Relaxed point defects in MgCd4O5 (R-3m)

Each is one defect in a periodic cell, named by the atoms that it adds and removes. Nearby atoms may have rearranged, and its site needn't be the most stable one. Unless it was free, the lattice is the bulk crystal's, which may come from another functional.

O in place of one Cd atom (Cd35Mg9O46, charge -4), loosely relaxed in r2SCAN:
90
Lattice="-4.8712 -8.4372 0 4.8712 -8.4372 0 0 -1.8749 13.4703" pbc="T T T"
Mg -3.204 -11.197 0.041
Mg 3.233 -11.217 0.028
Mg -0.01 -5.668 0.019
O 0.012 -13.141 1.121
O 1.618 -10.311 1.124
O -3.227 -7.485 1.114
O -0.025 -7.484 1.113
O 3.254 -7.502 1.108
O -1.621 -4.728 1.087
O 1.61 -4.695 1.118
O 0.009 -1.868 1.124
O -1.612 -10.29 1.181
Cd -1.635 -12.234 2.519
Cd 1.623 -12.234 2.505
Cd -0.005 -9.349 2.525
Cd 1.632 -6.564 2.548
Cd 0.014 -3.783 2.528
Cd 0.004 -15.005 2.551
Cd -3.233 -9.361 2.554
Cd 3.248 -9.375 2.6
Cd -1.623 -6.567 2.589
O 3.251 -11.362 3.773
O 1.567 -8.4 3.843
O 0.053 -16.849 3.87
O -1.62 -14.087 3.934
O 1.634 -14.073 3.944
O -3.217 -11.288 3.903
O -0.055 -11.297 3.88
O -1.617 -8.438 3.949
O 0.007 -5.631 3.955
Cd 1.473 -10.413 5.193
Cd -1.592 -10.345 5.344
Cd 0.098 -1.906 5.289
Cd 0.002 -13.116 5.351
Cd -3.279 -7.531 5.425
Cd 0.015 -7.512 5.355
Cd -1.627 -4.654 5.362
Cd 1.666 -4.704 5.37
Cd 3.307 -7.551 5.456
O 3.154 -9.597 6.057
O 0.033 -14.88 6.646
O -3.134 -9.448 6.632
O -1.603 -6.557 6.718
O 1.618 -6.544 6.705
O 0.025 -3.773 6.706
O -1.606 -12.211 6.763
O 1.659 -12.195 6.768
O -0.01 -9.356 6.754
Cd 3.369 -10.959 8.023
Cd 1.614 -14.096 8.14
Cd 0.032 -11.255 8.132
Cd -3.258 -11.191 8.137
Cd -1.727 -8.437 8.133
Cd 1.628 -8.429 8.112
Cd 0.012 -5.585 8.139
Cd -1.536 -14.274 8.192
O 3.679 -8.83 8.349
O 0.049 -13.079 9.54
O -1.572 -10.303 9.542
O -0.006 -7.492 9.486
O -1.611 -4.663 9.494
O 1.65 -4.672 9.475
O 1.554 -10.349 9.61
O -3.131 -7.423 9.62
O 0.215 -2.108 9.748
O 3.175 -7.058 10.006
Cd 3.412 -9.219 10.548
Cd -1.629 -12.218 10.887
Cd 1.69 -12.146 10.903
Cd -3.226 -9.342 10.878
Cd 0.039 -9.35 10.914
Cd -1.587 -6.526 10.91
Cd 0.115 -14.941 10.958
Cd 1.488 -6.465 11.046
Cd 0.001 -3.811 10.976
O 0.031 -16.874 12.388
O 1.649 -14.034 12.407
O -3.192 -11.258 12.429
O 3.253 -11.263 12.403
O 0.001 -11.245 12.391
O -1.607 -8.435 12.357
O 1.6 -8.432 12.408
O -0.034 -5.613 12.437
O -1.611 -13.97 12.504
Mg -1.615 -10.303 13.447
Mg 1.666 -10.29 13.414
Mg 4.863 -10.3 13.418
Mg 3.255 -7.517 13.39
Mg 0.003 -13.086 13.465
Mg -3.227 -7.525 13.461

O in place of one Cd atom (Cd35Mg9O46, charge -1, atomic moments summing to 0.9 μB), relaxed in r2SCAN:
90
Lattice="-4.8712 -8.4372 0 4.8712 -8.4372 0 0 -1.8749 13.4703" pbc="T T T"
Mg -1.616 -14.027 0.014
Mg 1.615 -14.026 0.015
Mg -3.234 -11.223 0.015
Mg 3.232 -11.222 0.013
Mg -1.615 -8.43 0.009
Mg 1.615 -8.43 0.008
Mg 0 -5.618 0.021
O -0.006 -13.102 1.125
O -1.629 -10.295 1.112
O 1.616 -10.296 1.112
O -3.253 -7.495 1.115
O -0.005 -7.501 1.124
O 3.24 -7.496 1.114
O -1.627 -4.673 1.114
O 1.617 -4.673 1.115
O -0.006 -1.864 1.105
Cd -1.637 -12.191 2.545
Cd 1.631 -12.19 2.543
Cd -0.004 -9.367 2.545
Cd -0.005 -15.008 2.556
Cd -3.254 -9.373 2.565
Cd 3.246 -9.374 2.564
Cd -1.628 -6.569 2.557
Cd 1.62 -6.569 2.557
Cd -0.003 -3.746 2.562
O -0.004 -16.887 3.931
O -1.637 -14.079 3.915
O 1.633 -14.078 3.915
O -3.252 -11.263 3.926
O -0.001 -11.265 3.911
O 3.249 -11.264 3.925
O -1.62 -8.435 3.932
O 1.615 -8.437 3.932
O -0.002 -5.641 3.935
Cd -0.001 -13.152 5.305
Cd -1.578 -10.34 5.302
Cd 1.578 -10.339 5.302
Cd -1.633 -4.709 5.325
Cd 1.631 -4.709 5.326
Cd -3.276 -7.537 5.394
Cd -0.002 -7.524 5.362
Cd 3.274 -7.536 5.393
Cd 0.001 -1.855 5.402
O 0.002 -14.946 6.639
O -3.119 -9.458 6.612
O 3.122 -9.46 6.614
O -1.592 -12.245 6.717
O 1.594 -12.243 6.718
O -1.621 -6.567 6.729
O 1.62 -6.57 6.727
O -0.001 -3.797 6.695
O 0 -9.377 6.77
Cd -3.174 -11.284 8.008
Cd 3.177 -11.284 8.005
Cd -1.563 -14.171 8.113
Cd 1.566 -14.173 8.115
Cd 0.001 -11.248 8.112
Cd -1.723 -8.442 8.123
Cd 1.725 -8.441 8.123
Cd 0.002 -5.642 8.12
O -0.001 -1.379 8.565
O 0.004 -13.109 9.519
O -1.652 -10.317 9.53
O 1.659 -10.316 9.528
O 0 -7.507 9.517
O -1.595 -4.608 9.49
O 1.601 -4.608 9.49
O -3.134 -7.43 9.635
O 3.131 -7.421 9.637
O -0.001 -1.718 9.912
Cd 0.003 -15.038 10.855
Cd -1.626 -12.187 10.899
Cd 1.634 -12.185 10.9
Cd 0.005 -9.356 10.887
Cd -1.584 -6.501 10.924
Cd 1.587 -6.499 10.927
Cd 0.002 -3.784 10.948
Cd -3.134 -9.26 10.99
Cd 3.139 -9.255 10.989
O -3.245 -11.22 12.345
O 0.005 -11.222 12.344
O 3.255 -11.223 12.344
O 0.006 -16.836 12.392
O -1.618 -14.029 12.368
O 1.63 -14.031 12.365
O -1.581 -8.415 12.404
O 1.589 -8.413 12.405
O 0.005 -5.608 12.377
Mg 0.001 -13.114 13.448
Mg -0.002 -18.724 13.465

O in place of one Cd atom (Cd35Mg9O46, charge -3, atomic moments summing to 0.9 μB), loosely relaxed in r2SCAN:
90
Lattice="-4.8712 -8.4372 0 4.8712 -8.4372 0 0 -1.8749 13.4703" pbc="T T T"
Mg -3.212 -11.211 0.023
Mg 3.242 -11.219 0.015
Mg -0.002 -5.66 0.016
O 0.012 -13.136 1.123
O 1.626 -10.306 1.119
O -3.224 -7.491 1.12
O -0.009 -7.488 1.119
O 3.257 -7.5 1.123
O -1.615 -4.717 1.088
O 1.617 -4.698 1.113
O 0.01 -1.869 1.115
O -1.613 -10.297 1.157
Cd -1.623 -12.23 2.523
Cd 1.631 -12.222 2.508
Cd -3.23 -9.364 2.549
Cd 0.003 -9.356 2.527
Cd 0.012 -3.778 2.525
Cd 0.011 -15.006 2.564
Cd 3.256 -9.372 2.592
Cd -1.617 -6.565 2.582
Cd 1.64 -6.57 2.564
O 3.251 -11.336 3.8
O 0.05 -16.859 3.882
O -1.618 -14.089 3.937
O 1.651 -14.066 3.935
O -3.213 -11.292 3.893
O -0.029 -11.279 3.893
O -1.609 -8.438 3.942
O 1.589 -8.421 3.884
O 0.012 -5.625 3.95
Cd 1.527 -10.382 5.237
Cd 0.012 -13.104 5.336
Cd -1.585 -10.343 5.338
Cd 0.106 -1.915 5.282
Cd -3.274 -7.528 5.417
Cd 0.014 -7.506 5.354
Cd 1.665 -4.712 5.372
Cd -1.622 -4.65 5.368
Cd 3.319 -7.566 5.472
O 3.209 -9.619 6.178
O 0.054 -14.853 6.631
O -3.131 -9.449 6.633
O -1.598 -6.555 6.724
O 1.621 -6.551 6.715
O 0.027 -3.766 6.723
O -1.612 -12.214 6.763
O 1.661 -12.169 6.778
O -0.004 -9.364 6.761
Cd 1.617 -14.091 8.139
Cd 0.012 -11.271 8.133
Cd -3.26 -11.201 8.133
Cd 3.36 -10.969 8.056
O 3.679 -8.619 8.093
Cd -1.755 -8.43 8.132
Cd 0.004 -5.577 8.139
Cd -1.528 -14.294 8.188
Cd 1.545 -8.405 8.158
O 0.028 -13.099 9.546
O -1.592 -10.303 9.544
O -0.025 -7.486 9.515
O 1.662 -4.688 9.495
O -1.616 -4.65 9.508
O 1.603 -10.322 9.573
O -3.148 -7.423 9.625
O 0.096 -2.042 9.685
O 3.176 -7.254 9.945
Cd 3.341 -9.302 10.744
Cd 0.073 -14.974 10.945
Cd -1.622 -12.205 10.896
Cd 1.666 -12.158 10.898
Cd 0.019 -9.36 10.919
Cd -3.26 -9.342 10.863
Cd -1.599 -6.523 10.924
Cd 0.014 -3.789 10.947
Cd 1.545 -6.49 11.017
O 0.035 -16.881 12.396
O 1.639 -14.032 12.394
O -3.205 -11.249 12.396
O 0.008 -11.243 12.375
O 3.253 -11.236 12.375
O -1.607 -8.441 12.359
O 1.613 -8.449 12.393
O -0.013 -5.609 12.402
O -1.61 -13.994 12.457
Mg -4.866 -10.301 13.446
Mg 1.657 -10.296 13.441
Mg 3.257 -7.515 13.425
Mg 0.004 -13.097 13.463
Mg -1.618 -10.303 13.45
Mg -3.227 -7.522 13.464

O in place of one Cd atom (Cd35Mg9O46, charge +1, atomic moments summing to 0.9 μB), loosely relaxed in r2SCAN:
90
Lattice="-4.8712 -8.4372 0 4.8712 -8.4372 0 0 -1.8749 13.4703" pbc="T T T"
Mg -1.62 -14.056 0
Mg -3.234 -11.252 0.018
Mg 3.244 -11.253 0.021
Mg -3.237 -5.62 0.001
Mg 0.003 -5.636 0.017
O -0.005 -13.138 1.099
O -1.64 -10.3 1.115
O 1.634 -10.297 1.095
O -3.253 -7.512 1.111
O -0.011 -7.505 1.139
O 3.257 -7.511 1.113
O -1.621 -4.692 1.109
O 1.617 -4.679 1.134
O 0.001 -1.874 1.106
Cd -0.007 -15.011 2.545
Cd -1.636 -12.195 2.529
Cd 1.622 -12.199 2.512
Cd -0.01 -9.368 2.529
Cd -3.262 -9.373 2.553
Cd 3.243 -9.373 2.551
Cd -1.63 -6.573 2.553
Cd 1.622 -6.574 2.554
Cd -0.003 -3.757 2.551
O -1.643 -14.068 3.911
O 1.631 -14.068 3.899
O -0.005 -11.254 3.897
O 3.238 -11.273 3.908
O 1.602 -8.442 3.937
O 0.009 -16.903 3.983
O -3.259 -11.217 3.998
O -1.673 -8.456 4.01
O -0.01 -5.634 3.953
Cd -0.013 -13.119 5.29
Cd -1.603 -10.343 5.29
Cd 1.558 -10.34 5.288
Cd -3.286 -7.465 5.347
Cd -1.635 -4.707 5.329
Cd 1.623 -4.715 5.33
Cd -0.073 -1.892 5.332
Cd 0 -7.51 5.359
Cd 3.26 -7.517 5.38
O -0.004 -14.909 6.626
O 3.089 -9.458 6.622
O -1.638 -12.155 6.704
O 1.609 -12.216 6.718
O -1.65 -6.596 6.745
O 0.012 -3.73 6.733
O -0.129 -9.388 6.751
O 1.616 -6.561 6.761
O -3.639 -9.258 7.181
O 0.23 -17.304 8.127
Cd -1.552 -14.185 8.135
Cd 1.573 -14.145 8.123
Cd -3.167 -11.387 8.132
Cd 0.012 -11.253 8.126
Cd 3.211 -11.251 8.057
Cd 1.719 -8.434 8.148
Cd -0.001 -5.636 8.142
Cd -1.609 -8.406 8.212
O 0.094 -1.481 9.09
O 0.007 -13.115 9.501
O -1.647 -10.319 9.534
O 1.674 -10.312 9.527
O 0.038 -7.509 9.535
O -1.547 -4.579 9.517
O 3.174 -7.452 9.64
O -3.098 -7.407 9.643
O 1.603 -4.653 9.558
Cd 0.014 -15.021 10.874
Cd -1.597 -12.203 10.925
Cd 1.633 -12.197 10.904
Cd 0.024 -9.373 10.924
Cd -3.196 -9.316 10.924
Cd 3.238 -9.322 10.918
Cd -1.565 -6.517 10.96
Cd 1.626 -6.546 10.961
Cd 0.019 -3.783 10.972
O 0.023 -16.898 12.315
O -3.265 -11.223 12.3
O 0.01 -11.241 12.344
O 3.292 -11.217 12.293
O -1.606 -14.044 12.372
O 1.636 -14.043 12.353
O -1.596 -8.445 12.373
O 1.622 -8.444 12.393
O 0.012 -5.629 12.377
Mg 0.011 -13.13 13.452
Mg -4.864 -10.302 13.463
Mg -1.617 -10.299 13.468
Mg 1.627 -10.304 13.465

Mg in place of one O atom (Cd36Mg10O44, charge +2), loosely relaxed in r2SCAN:
90
Lattice="-4.8712 -8.4372 0 4.8712 -8.4372 0 0 -1.8749 13.4703" pbc="T T T"
Mg -1.608 -14.076 0.007
Mg -4.839 -8.426 0.002
O -1.629 -10.318 1.081
O 1.625 -10.317 1.085
O -3.234 -7.501 1.107
O -0.005 -7.494 1.093
O -1.601 -4.706 1.105
O 1.654 -4.707 1.148
O 0.015 -1.897 1.105
O -0.01 -13.137 1.154
O 3.258 -7.49 1.163
Cd 0.03 -15.014 2.544
Cd -1.615 -12.189 2.515
Cd 1.68 -12.169 2.454
Cd -3.202 -9.387 2.514
Cd 3.261 -9.435 2.458
Cd -0.041 -9.349 2.475
Cd -1.589 -6.596 2.523
Cd 1.637 -6.565 2.52
Cd 0.002 -3.753 2.521
O -0.011 -11.157 3.836
O 1.552 -8.467 3.84
O 0.074 -16.939 3.879
O 1.722 -14.092 3.872
O -3.2 -11.273 3.915
O 0.051 -5.657 3.918
O 3.248 -11.251 3.969
O -1.641 -8.426 3.975
O -1.455 -14.154 4.32
Cd 0.35 -12.871 5.076
Cd 3.207 -7.913 5.096
Cd -1.607 -10.312 5.334
Cd 1.636 -10.313 5.341
Cd 0.012 -7.513 5.337
Cd -1.551 -4.708 5.337
Cd 1.509 -4.619 5.271
Cd 0.057 -1.922 5.34
Cd -3.27 -7.485 5.355
Mg -1.292 -14.231 6.313
O 1.671 -12.206 6.743
O -3.222 -9.395 6.72
O 0.037 -9.392 6.709
O -1.593 -6.57 6.717
O -1.531 -12.361 6.754
O 3.288 -9.404 6.753
O 1.845 -6.55 6.778
O 0.036 -3.771 6.764
Cd 0.002 -16.82 8.113
Cd 1.569 -14.099 8.103
Cd 0.021 -11.268 8.143
Cd -3.242 -11.241 8.145
Cd -1.603 -8.451 8.13
Cd 1.648 -8.457 8.15
Cd -0.007 -5.634 8.147
Cd 3.268 -11.265 8.168
Cd -1.732 -14.024 8.704
O -1.612 -10.339 9.501
O 1.626 -10.321 9.526
O -3.246 -7.503 9.5
O 0.03 -7.495 9.505
O -1.667 -4.714 9.505
O -0.001 -1.832 9.501
O 0.039 -13.109 9.603
O 3.25 -7.566 9.62
O 1.495 -4.61 9.639
Cd 1.641 -12.183 10.946
Cd -3.249 -9.377 10.904
Cd 0.01 -9.378 10.909
Cd -1.62 -6.565 10.907
Cd 0.051 -15.032 10.997
Cd -1.627 -12.125 11.013
Cd 3.252 -9.402 10.955
Cd 1.573 -6.598 11.024
Cd -0.06 -3.713 10.956
O -1.616 -8.439 12.325
O 0.012 -16.884 12.387
O -1.619 -14.064 12.351
O 1.64 -14.074 12.378
O -3.255 -11.228 12.363
O 0.015 -11.238 12.362
O 3.255 -11.242 12.383
O 1.631 -8.454 12.388
O -0.002 -5.631 12.376
Mg -1.611 -4.71 13.443
Mg -3.248 -13.114 13.464
Mg 0.006 -13.12 13.459
Mg -1.629 -10.293 13.453
Mg 1.613 -10.311 13.457
Mg -3.226 -7.527 13.466
Mg -0.013 -7.519 13.468

Mg in place of one O atom (Cd36Mg10O44, charge +4), loosely relaxed in r2SCAN:
90
Lattice="-4.8712 -8.4372 0 4.8712 -8.4372 0 0 -1.8749 13.4703" pbc="T T T"
O -0.012 -13.259 0.873
O -3.364 -7.455 0.867
O 3.319 -7.463 0.894
O -1.64 -10.328 1.047
O 1.624 -10.331 1.045
O -0.011 -7.496 1.036
O -1.58 -4.664 1.075
O 1.565 -4.662 1.078
O -0.006 -1.943 1.083
Mg -0.02 -15.022 1.561
Cd -1.639 -12.155 2.493
Cd 1.633 -12.15 2.493
Cd -3.228 -9.403 2.492
Cd -0.003 -9.383 2.477
Cd 3.223 -9.401 2.494
Cd -1.581 -6.583 2.485
Cd 1.583 -6.58 2.488
Cd -0.005 -3.756 2.579
O 0.004 -17.043 3.811
O -1.8 -13.969 3.803
O 1.819 -13.965 3.79
O -0.001 -11.266 3.863
O -3.241 -11.239 3.931
O 3.238 -11.233 3.932
O -1.631 -8.438 3.863
O 1.628 -8.438 3.865
O 0.005 -5.646 3.937
Cd 0.013 -14.961 4.048
Cd -1.642 -10.32 5.294
Cd 1.64 -10.317 5.294
Cd 0.002 -7.487 5.296
Cd -1.594 -4.672 5.335
Cd 1.593 -4.672 5.338
Cd -0.001 -1.903 5.338
Cd -0.008 -12.805 5.513
Cd -2.99 -7.67 5.492
Cd 3 -7.655 5.478
O 0.007 -14.995 6.457
O 0 -9.376 6.636
O -0.003 -3.74 6.742
O -1.68 -12.158 6.76
O 1.675 -12.159 6.754
O -3.258 -9.42 6.787
O 3.26 -9.409 6.783
O -1.595 -6.551 6.77
O 1.602 -6.549 6.771
Cd 0.001 -16.863 8.11
Cd -1.62 -14.068 8.083
Cd 1.626 -14.066 8.079
Cd -3.271 -11.255 8.141
Cd 3.271 -11.254 8.138
Cd 0.002 -11.206 8.13
Cd -1.59 -8.46 8.136
Cd 1.595 -8.457 8.134
Cd 0.001 -5.608 8.121
O 0.003 -13.134 9.424
O -1.61 -10.315 9.501
O 1.619 -10.313 9.496
O -3.287 -7.508 9.527
O 0.002 -7.519 9.493
O 3.294 -7.508 9.538
O -1.639 -4.683 9.492
O 1.643 -4.684 9.489
O 0.003 -1.81 9.61
Cd 0.006 -14.922 10.822
Cd -3.179 -9.401 10.845
Cd 3.187 -9.403 10.849
Cd -1.602 -6.547 10.832
Cd 1.605 -6.545 10.831
Cd 0.003 -3.782 10.844
Cd -1.614 -12.194 10.856
Cd 1.623 -12.193 10.859
Cd 0.004 -9.376 10.891
O -1.615 -14.092 12.277
O 1.616 -14.097 12.275
O -3.259 -11.251 12.287
O 0.006 -11.263 12.287
O 3.272 -11.245 12.288
O -1.657 -8.425 12.279
O 1.661 -8.422 12.279
O 0.003 -5.633 12.301
Mg -0.002 -13.135 13.385
Mg -1.632 -10.327 13.386
Mg 1.628 -10.327 13.39
Mg -0.005 -7.465 13.421
Mg -2.986 -7.348 13.425
Mg 2.973 -7.337 13.421
Mg -1.601 -4.709 13.42
Mg 1.599 -4.705 13.419
Mg 0.006 -2.207 13.417

Mg in place of one O atom (Cd36Mg10O44, charge +3, atomic moments summing to 0.6 μB), loosely relaxed in r2SCAN:
90
Lattice="-4.8712 -8.4372 0 4.8712 -8.4372 0 0 -1.8749 13.4703" pbc="T T T"
Mg -1.607 -14.079 0.006
Mg -4.841 -8.424 0.004
Mg -3.227 -5.653 -0.001
Mg -0.014 -5.645 -0.001
O -1.628 -10.321 1.075
O 1.627 -10.322 1.084
O -3.236 -7.5 1.112
O -0.005 -7.494 1.084
O -1.607 -4.707 1.114
O 0.011 -1.893 1.116
O -0.011 -13.137 1.153
O 3.26 -7.488 1.17
O 1.656 -4.708 1.153
Cd 1.678 -12.172 2.446
Cd 0.028 -15.013 2.543
Cd -1.617 -12.179 2.499
Cd -3.205 -9.384 2.505
Cd -0.026 -9.354 2.466
Cd 3.259 -9.431 2.453
Cd -1.592 -6.598 2.514
Cd 1.627 -6.571 2.505
Cd -0.003 -3.75 2.508
O -0.009 -11.176 3.836
O 1.573 -8.459 3.844
O 0.081 -16.923 3.903
O 1.714 -14.112 3.895
O -3.205 -11.268 3.911
O -1.608 -8.447 3.95
O 0.047 -5.657 3.918
O 3.237 -11.249 3.978
O -1.454 -14.15 4.348
Cd 0.337 -12.891 5.075
Cd 3.218 -7.882 5.103
Cd 1.485 -4.601 5.248
Cd -1.606 -10.316 5.322
Cd 1.632 -10.312 5.336
Cd -3.207 -7.521 5.302
Cd 0.016 -7.512 5.325
Cd -1.561 -4.712 5.334
Cd 0.053 -1.912 5.334
Mg -1.366 -14.173 6.318
O 1.648 -12.235 6.743
O -3.239 -9.365 6.716
O 0.04 -9.39 6.694
O 3.298 -9.38 6.747
O -1.623 -6.571 6.717
O -1.56 -12.317 6.757
O 1.82 -6.54 6.788
O 0.025 -3.767 6.764
Cd 1.632 -14.075 8.149
Cd 0.018 -11.267 8.144
Cd -3.241 -11.246 8.15
Cd -1.6 -8.451 8.131
Cd 0.011 -16.886 8.154
Cd 3.266 -11.265 8.175
Cd 1.646 -8.458 8.151
Cd -0.002 -5.631 8.151
Cd -1.73 -14.037 8.724
O -1.616 -10.334 9.503
O 1.629 -10.325 9.517
O -3.257 -7.496 9.475
O 0.031 -7.49 9.507
O -1.643 -4.708 9.53
O 0.005 -1.859 9.522
O 0.052 -13.128 9.566
O 3.275 -7.581 9.59
O 1.504 -4.613 9.638
Cd 1.639 -12.182 10.95
Cd -3.248 -9.38 10.917
Cd 0.014 -9.38 10.911
Cd -1.616 -6.565 10.92
Cd 0.057 -15.038 10.998
Cd -1.627 -12.115 11.021
Cd 3.251 -9.404 10.961
Cd 1.564 -6.604 11.036
Cd -0.052 -3.718 10.976
O -1.619 -14.067 12.33
O 0.018 -11.241 12.348
O -1.619 -8.436 12.315
O 0.014 -16.882 12.382
O 1.639 -14.076 12.371
O -3.251 -11.226 12.37
O 3.251 -11.238 12.388
O 1.635 -8.453 12.38
O 0 -5.636 12.389
Mg -1.615 -4.707 13.444
Mg -3.247 -13.112 13.465
Mg 0.006 -13.12 13.455
Mg -1.629 -10.293 13.455
Mg 1.615 -10.313 13.458

Cd in place of one O atom (Cd37Mg9O44, charge +4), loosely relaxed in r2SCAN:
90
Lattice="-4.8712 -8.4372 0 4.8712 -8.4372 0 0 -1.8749 13.4703" pbc="T T T"
Mg -0.002 -5.598 0.018
Mg -1.602 -2.831 0.017
Mg 1.601 -2.829 0.018
Mg -2.846 -5.396 0.102
Mg 2.835 -5.381 0.112
Mg 0.01 -0.477 0.105
O -0.01 -13.29 0.831
O -3.392 -7.427 0.83
O 3.374 -7.431 0.852
O -1.657 -10.331 1.099
O 1.644 -10.333 1.096
O -0.007 -7.47 1.098
O -1.536 -4.639 1.209
O 1.516 -4.633 1.212
O -0.004 -1.994 1.207
Cd -0.007 -15.007 2.526
Cd -0.004 -9.377 2.529
Cd -1.652 -12.155 2.608
Cd 1.644 -12.155 2.606
Cd -3.233 -9.416 2.607
Cd 3.223 -9.414 2.604
Cd -1.587 -6.565 2.606
Cd 1.576 -6.566 2.607
Cd -0.006 -3.754 2.698
O -0.002 -16.875 3.866
O -1.625 -14.069 3.862
O 1.616 -14.071 3.857
O -0.002 -11.262 3.888
O -1.637 -8.434 3.896
O 1.632 -8.435 3.898
O -3.238 -11.241 4.003
O 3.232 -11.241 4.003
O -0.005 -5.647 4.009
Cd -0.002 -13.137 5.316
Cd -3.259 -7.501 5.324
Cd -0.001 -7.512 5.35
Cd 3.256 -7.502 5.325
Cd -1.619 -10.31 5.351
Cd 1.617 -10.308 5.351
Cd -1.635 -4.694 5.361
Cd 1.63 -4.695 5.363
Cd -0.002 -1.861 5.371
O 0.001 -15.004 6.715
O -1.61 -12.197 6.712
O 1.609 -12.197 6.712
O -3.25 -9.36 6.747
O -0.001 -9.375 6.704
O 3.25 -9.36 6.749
O -1.643 -6.575 6.73
O 1.643 -6.576 6.731
O 0 -3.742 6.758
Cd 0.003 -16.867 8.113
Cd -1.621 -14.061 8.086
Cd 1.626 -14.059 8.086
Cd -3.239 -11.255 8.089
Cd 0.002 -11.255 8.086
Cd 3.244 -11.257 8.089
Cd -1.617 -8.434 8.092
Cd 1.622 -8.434 8.092
Cd 0.002 -5.629 8.094
O 0.003 -13.116 9.503
O -1.608 -10.32 9.499
O 1.617 -10.317 9.494
O 0.005 -7.518 9.497
O -1.637 -4.679 9.501
O 1.643 -4.68 9.496
O -3.275 -7.512 9.595
O 3.289 -7.513 9.605
O 0.005 -1.83 9.606
Cd 0.011 -14.876 10.82
Cd -3.133 -9.43 10.816
Cd 3.144 -9.439 10.812
Cd -1.58 -6.538 10.849
Cd 1.595 -6.538 10.849
Cd 0.008 -3.788 10.845
Cd -1.623 -12.189 10.874
Cd 1.634 -12.189 10.88
Cd 0.005 -9.369 10.878
O -1.647 -14.087 12.338
O 1.653 -14.089 12.338
O -3.273 -11.266 12.337
O 3.294 -11.259 12.339
O 0.008 -11.247 12.321
O -1.624 -8.4 12.335
O 1.646 -8.399 12.336
O 0.005 -5.625 12.365
Cd -0.012 -16.889 12.804
Mg 0.001 -13.117 13.426
Mg -1.616 -10.318 13.424
Mg 1.621 -10.318 13.428

Cd in place of one O atom (Cd37Mg9O44, charge +3, atomic moments summing to 0.8 μB), loosely relaxed in r2SCAN:
90
Lattice="-4.8712 -8.4372 0 4.8712 -8.4372 0 0 -1.8749 13.4703" pbc="T T T"
Mg -0.001 -5.605 0.009
Mg -1.606 -2.826 0.01
Mg 1.607 -2.823 0.007
Mg -2.849 -5.397 0.09
Mg 2.841 -5.381 0.095
Mg 0.009 -0.48 0.094
O -0.009 -13.267 0.887
O -3.375 -7.437 0.882
O 3.353 -7.442 0.902
O -1.651 -10.329 1.111
O 1.64 -10.331 1.108
O -0.007 -7.476 1.107
O -1.536 -4.637 1.203
O 1.52 -4.633 1.206
O -0.004 -1.995 1.207
Cd -0.004 -15.005 2.535
Cd -0.003 -9.378 2.533
Cd -1.639 -12.16 2.598
Cd 1.631 -12.16 2.596
Cd -3.232 -9.404 2.597
Cd 3.224 -9.4 2.594
Cd -1.598 -6.573 2.594
Cd 1.591 -6.574 2.594
Cd -0.006 -3.755 2.688
O -0.001 -16.878 3.875
O -1.624 -14.066 3.871
O 1.621 -14.067 3.866
O -0.002 -11.261 3.897
O -1.635 -8.436 3.9
O 1.63 -8.436 3.904
O -3.235 -11.242 3.99
O 3.229 -11.239 3.988
O -0.002 -5.65 3.988
Cd -0.001 -13.134 5.316
Cd -1.618 -10.31 5.346
Cd 1.616 -10.309 5.347
Cd -3.255 -7.501 5.319
Cd -0.001 -7.512 5.343
Cd 3.253 -7.501 5.32
Cd -1.634 -4.694 5.351
Cd 1.632 -4.695 5.352
Cd -0.001 -1.864 5.36
O 0.001 -15.003 6.705
O -1.612 -12.196 6.715
O 1.612 -12.195 6.715
O -3.248 -9.363 6.734
O 0 -9.376 6.708
O 3.25 -9.363 6.735
O -1.636 -6.571 6.718
O 1.639 -6.572 6.72
O 0 -3.749 6.739
Cd 0.004 -16.868 8.109
Cd -1.621 -14.063 8.09
Cd 1.627 -14.062 8.09
Cd -3.242 -11.255 8.091
Cd 0.002 -11.254 8.095
Cd 3.248 -11.256 8.091
Cd -1.619 -8.433 8.093
Cd 1.624 -8.432 8.094
Cd 0.002 -5.629 8.094
O 0.002 -13.114 9.513
O -1.608 -10.319 9.509
O 1.616 -10.317 9.506
O -3.254 -7.502 9.547
O 0.005 -7.514 9.498
O -1.634 -4.68 9.502
O 1.638 -4.683 9.499
O 3.267 -7.501 9.554
O 0.006 -1.859 9.553
Cd 0.009 -14.909 10.821
Cd -3.164 -9.415 10.815
Cd 3.174 -9.42 10.813
Cd -1.626 -12.19 10.887
Cd 1.635 -12.19 10.891
Cd 0.005 -9.367 10.89
Cd -1.591 -6.544 10.853
Cd 1.604 -6.544 10.855
Cd 0.007 -3.779 10.852
O 1.661 -14.075 12.347
O -3.268 -11.281 12.349
O 3.283 -11.274 12.347
O 0.006 -11.248 12.337
O -1.614 -8.401 12.344
O 1.624 -8.398 12.347
O -1.66 -14.068 12.352
O 0.003 -5.626 12.359
Cd -0.009 -16.88 12.823
Mg -0.001 -13.123 13.435
Mg -1.623 -10.316 13.433
Mg 1.625 -10.315 13.436
